Relaxed structures: Fm-3m NaCl(110) on R-3m Sr3V2O8(0001)

5 cells of NaCl(110) on 4 of Sr3V2O8(0001), with [001] along [1-210]; the film is strained by +0.5% and −1.5% in the plane and +0.8% along its normal. The learned potential PET-MAD placed the film on the substrate, for up to three pairs of terminations. DFT then relaxed up to 6 Å on each side of the interface, with the rest of the substrate held and the rest of the film rigid, and the same atoms of each slab alone.

The interface (50 Cl, 50 Na, 96 O, 36 Sr and 24 V atoms), relaxed in r2SCAN+rVV10:
256
Lattice="5.5787 0 0 0 19.3252 0 0 0 51.84" pbc="T T F"
Sr 5.482 0.011 6.713
Sr 2.693 4.842 6.713
Sr 5.482 9.674 6.713
Sr 2.693 14.505 6.713
O 2.416 0.122 6.955
O 5.205 4.954 6.955
O 2.416 9.785 6.955
O 5.205 14.616 6.955
O 4.235 2.178 7.143
O 1.445 7.01 7.143
O 4.235 11.841 7.143
O 1.445 16.672 7.143
O 1.511 2.726 7.343
O 4.301 7.558 7.343
O 1.511 12.389 7.343
O 4.301 17.22 7.343
V 2.739 1.606 7.726
V 5.528 6.438 7.726
V 2.739 11.269 7.726
V 5.528 16.1 7.726
O 2.981 4.674 8.993
O 0.191 9.505 8.993
O 2.981 14.337 8.993
O 0.191 19.168 8.993
Sr 5.414 3.414 9.131
Sr 2.624 8.245 9.131
Sr 5.414 13.076 9.131
Sr 2.624 17.908 9.131
O 2.885 1.289 9.399
O 0.095 6.12 9.399
O 2.885 10.952 9.399
O 0.095 15.783 9.399
V 5.573 0.002 10.671
V 2.783 4.833 10.671
V 5.573 9.664 10.671
V 2.783 14.496 10.671
O 5.508 1.635 11.166
O 1.397 3.992 11.203
O 2.719 6.466 11.166
O 4.187 8.823 11.203
O 5.508 11.297 11.166
O 1.397 13.654 11.203
O 2.719 16.129 11.166
O 4.187 18.485 11.203
O 4.156 4.078 11.338
O 1.367 8.909 11.338
O 4.156 13.741 11.338
O 1.367 18.572 11.338
Sr 2.789 1.61 11.811
Sr 0 6.442 11.811
Sr 2.789 11.273 11.811
Sr 0 16.104 11.811
Sr 0 3.221 13.231
Sr 2.789 8.052 13.231
Sr 0 12.883 13.231
Sr 2.789 17.715 13.231
O 1.395 0.806 13.829
O 4.183 0.806 13.829
O 2.789 3.22 13.829
O 1.394 5.637 13.829
O 4.185 5.637 13.829
O 0 8.051 13.829
O 1.395 10.468 13.829
O 4.183 10.468 13.829
O 2.789 12.883 13.829
O 1.394 15.3 13.829
O 4.185 15.3 13.829
O 0 17.714 13.829
V 0 0 14.414
V 2.789 4.831 14.414
V 0 9.663 14.414
V 2.789 14.494 14.414
O 0 3.221 15.641
O 2.789 8.052 15.641
O 0 12.883 15.641
O 2.789 17.715 15.641
Sr 2.789 1.61 15.877
Sr 0 6.442 15.877
Sr 2.789 11.273 15.877
Sr 0 16.104 15.877
O 0 0 16.113
O 2.789 4.831 16.113
O 0 9.663 16.113
O 2.789 14.494 16.113
V 0 3.221 17.34
V 2.789 8.052 17.34
V 0 12.883 17.34
V 2.789 17.715 17.34
O 2.789 0.001 17.925
O 1.395 2.415 17.925
O 4.183 2.415 17.925
O 0 4.832 17.925
O 1.394 7.247 17.925
O 4.185 7.247 17.925
O 2.789 9.664 17.925
O 1.395 12.078 17.925
O 4.183 12.078 17.925
O 0 14.495 17.925
O 1.394 16.909 17.925
O 4.185 16.909 17.925
Sr 0 0 18.523
Sr 2.789 4.831 18.523
Sr 0 9.663 18.523
Sr 2.789 14.494 18.523
Sr 2.789 1.61 19.943
Sr 0 6.442 19.943
Sr 2.789 11.273 19.943
Sr 0 16.104 19.943
O 4.338 4.048 20.387
O 4.033 8.863 20.437
O 4.327 13.724 20.395
O 4.005 18.545 20.419
O 1.56 3.92 20.53
O 1.228 18.419 20.543
O 0.121 1.584 20.584
O 2.687 6.403 20.605
O 1.251 8.761 20.602
O 0.044 11.245 20.616
O 1.554 13.545 20.576
O 2.614 16.066 20.619
V 0.097 3.227 21.061
V 2.706 8.029 21.13
V 0.066 12.891 21.094
V 2.674 17.712 21.104
O 5.206 6.392 22.325
O 4.99 16.229 22.291
O 3.303 1.741 22.39
Sr 5.274 9.562 22.534
O 3.179 11.214 22.491
Sr 5.264 19.249 22.541
Sr 3.116 4.663 22.564
Sr 3.097 14.375 22.568
O 5.57 3.463 22.731
O 2.852 8.166 22.813
O 5.474 13.144 22.756
O 2.74 17.959 22.778
V 5.471 16.17 23.921
V 2.845 1.581 24.036
V 0.043 6.376 23.972
V 2.694 11.183 24.132
O 1.429 15.442 24.099
O 1.241 1.049 24.16
O 1.532 5.615 24.296
O 1.015 10.902 24.265
O 0.122 7.994 24.499
O 0.011 17.73 24.544
O 2.931 3.119 24.787
O 4.378 5.569 24.845
O 2.925 12.738 24.815
O 3.878 0.52 24.884
O 4.337 15.275 24.851
Sr 0.314 3.2 25.015
O 3.573 10.069 25.113
Sr 0.446 13.309 25.068
Sr 2.374 17.765 25.103
Sr 2.853 7.634 25.164
Na 0.067 9.702 25.951
Na 3.491 4.51 27.01
Na 4.18 0.452 27.214
Na 3.353 11.578 27.231
Na 4.058 15.483 27.203
Cl 1.321 0.28 27.302
Cl 1.265 15.609 27.258
Cl 1.245 8.024 27.512
Cl 0.647 11.819 27.51
Cl 0.84 4.212 27.551
Cl 3.963 17.611 28.987
Cl 3.889 2.221 29.19
Cl 3.792 13.744 29.209
Na 1.164 17.649 29.197
Na 1.122 2.21 29.32
Cl 3.769 6.045 29.269
Cl 3.777 9.966 29.329
Na 0.967 6.134 29.388
Na 0.987 9.861 29.448
Na 1.024 13.799 29.362
Cl 1.084 0.222 31.225
Na 3.875 0.286 31.195
Na 3.849 4.156 31.213
Na 3.788 7.973 31.206
Na 3.85 15.733 31.212
Cl 1.06 15.761 31.231
Cl 1.057 4.108 31.306
Na 3.834 11.841 31.269
Cl 1.042 11.895 31.302
Cl 1.001 7.995 31.361
Na 1.05 2.199 33.245
Cl 3.84 2.199 33.245
Na 1.05 6.064 33.245
Cl 3.84 6.064 33.245
Na 1.05 9.929 33.245
Cl 3.84 9.929 33.245
Na 1.05 13.795 33.245
Cl 3.84 13.795 33.245
Na 1.05 17.66 33.245
Cl 3.84 17.66 33.245
Cl 1.05 0.267 35.224
Na 3.84 0.267 35.224
Cl 1.05 4.132 35.224
Na 3.84 4.132 35.224
Cl 1.05 7.997 35.224
Na 3.84 7.997 35.224
Cl 1.05 11.862 35.224
Na 3.84 11.862 35.224
Cl 1.05 15.727 35.224
Na 3.84 15.727 35.224
Na 1.05 2.199 37.203
Cl 3.84 2.199 37.203
Na 1.05 6.064 37.203
Cl 3.84 6.064 37.203
Na 1.05 9.929 37.203
Cl 3.84 9.929 37.203
Na 1.05 13.795 37.203
Cl 3.84 13.795 37.203
Na 1.05 17.66 37.203
Cl 3.84 17.66 37.203
Cl 1.05 0.267 39.182
Na 3.84 0.267 39.182
Cl 1.05 4.132 39.182
Na 3.84 4.132 39.182
Cl 1.05 7.997 39.182
Na 3.84 7.997 39.182
Cl 1.05 11.862 39.182
Na 3.84 11.862 39.182
Cl 1.05 15.727 39.182
Na 3.84 15.727 39.182
Na 1.048 2.2 41.13
Na 1.048 6.065 41.13
Na 1.048 9.93 41.13
Na 1.048 13.795 41.13
Na 1.048 17.66 41.13
Cl 3.84 2.199 41.177
Cl 3.84 6.064 41.177
Cl 3.84 9.929 41.177
Cl 3.84 13.794 41.177
Cl 3.84 17.659 41.177
Cl 1.052 0.268 43.114
Cl 1.052 4.133 43.114
Cl 1.052 7.998 43.114
Cl 1.052 11.863 43.114
Cl 1.052 15.728 43.114
Na 3.845 0.27 43.207
Na 3.845 4.135 43.207
Na 3.845 8 43.207
Na 3.845 11.865 43.207
Na 3.845 15.73 43.207
Na 1.052 2.197 44.948
Na 1.052 6.062 44.948
Na 1.052 9.928 44.948
Na 1.052 13.793 44.948
Na 1.052 17.658 44.948
Cl 3.843 2.2 45.144
Cl 3.843 6.065 45.144
Cl 3.843 9.93 45.144
Cl 3.843 13.795 45.144
Cl 3.843 17.66 45.144

The strained slab of Fm-3m NaCl(110) alone (50 Cl and 50 Na atoms), relaxed in r2SCAN+rVV10:
100
Lattice="5.5787 0 0 0 19.3252 0 0 0 32" pbc="T T F"
Cl 1.055 0.269 7.069
Cl 1.049 4.137 7.069
Cl 1.044 8 7.07
Cl 1.045 11.865 7.07
Cl 1.068 15.731 7.069
Na 3.84 0.272 7.262
Na 3.83 4.138 7.263
Na 3.824 8.004 7.261
Na 3.826 11.868 7.26
Na 3.857 15.735 7.263
Na 1.053 2.205 8.997
Na 1.047 6.07 8.998
Na 1.045 9.935 9.001
Na 1.057 13.799 8.997
Na 1.062 17.664 9.001
Cl 3.841 2.207 9.098
Cl 3.834 6.073 9.1
Cl 3.834 9.937 9.1
Cl 3.845 13.802 9.098
Cl 3.849 17.667 9.101
Cl 1.059 0.272 11.038
Cl 1.048 4.136 11.039
Cl 1.048 8.002 11.041
Cl 1.054 11.867 11.04
Cl 1.054 15.732 11.039
Na 3.855 0.276 11.084
Na 3.833 4.14 11.084
Na 3.835 8.005 11.084
Na 3.847 11.871 11.084
Na 3.845 15.736 11.083
Na 1.054 2.207 13.032
Cl 3.843 2.207 13.032
Na 1.054 6.072 13.032
Cl 3.843 6.072 13.032
Na 1.054 9.937 13.032
Cl 3.843 9.937 13.032
Na 1.054 13.802 13.032
Cl 3.843 13.802 13.032
Na 1.054 17.667 13.032
Cl 3.843 17.667 13.032
Cl 1.054 0.274 15.011
Na 3.843 0.274 15.011
Cl 1.054 4.139 15.011
Na 3.843 4.139 15.011
Cl 1.054 8.004 15.011
Na 3.843 8.004 15.011
Cl 1.054 11.869 15.011
Na 3.843 11.869 15.011
Cl 1.054 15.734 15.011
Na 3.843 15.734 15.011
Na 1.054 2.207 16.99
Cl 3.843 2.207 16.99
Na 1.054 6.072 16.99
Cl 3.843 6.072 16.99
Na 1.054 9.937 16.99
Cl 3.843 9.937 16.99
Na 1.054 13.802 16.99
Cl 3.843 13.802 16.99
Na 1.054 17.667 16.99
Cl 3.843 17.667 16.99
Cl 1.054 0.274 18.969
Na 3.843 0.274 18.969
Cl 1.054 4.139 18.969
Na 3.843 4.139 18.969
Cl 1.054 8.004 18.969
Na 3.843 8.004 18.969
Cl 1.054 11.869 18.969
Na 3.843 11.869 18.969
Cl 1.054 15.734 18.969
Na 3.843 15.734 18.969
Na 1.051 2.207 20.917
Na 1.051 6.072 20.917
Na 1.051 9.938 20.917
Na 1.051 13.803 20.917
Na 1.051 17.668 20.917
Cl 3.843 2.206 20.964
Cl 3.843 6.071 20.964
Cl 3.843 9.936 20.964
Cl 3.843 13.801 20.964
Cl 3.843 17.666 20.964
Cl 1.056 0.275 22.902
Cl 1.056 4.14 22.902
Cl 1.056 8.005 22.902
Cl 1.056 11.87 22.902
Cl 1.056 15.735 22.902
Na 3.849 0.277 22.994
Na 3.849 4.142 22.994
Na 3.849 8.007 22.994
Na 3.849 11.872 22.994
Na 3.849 15.737 22.994
Na 1.055 2.205 24.735
Na 1.055 6.07 24.735
Na 1.055 9.935 24.735
Na 1.055 13.8 24.735
Na 1.055 17.665 24.735
Cl 3.846 2.207 24.931
Cl 3.846 6.072 24.931
Cl 3.846 9.937 24.931
Cl 3.846 13.802 24.931
Cl 3.846 17.667 24.931
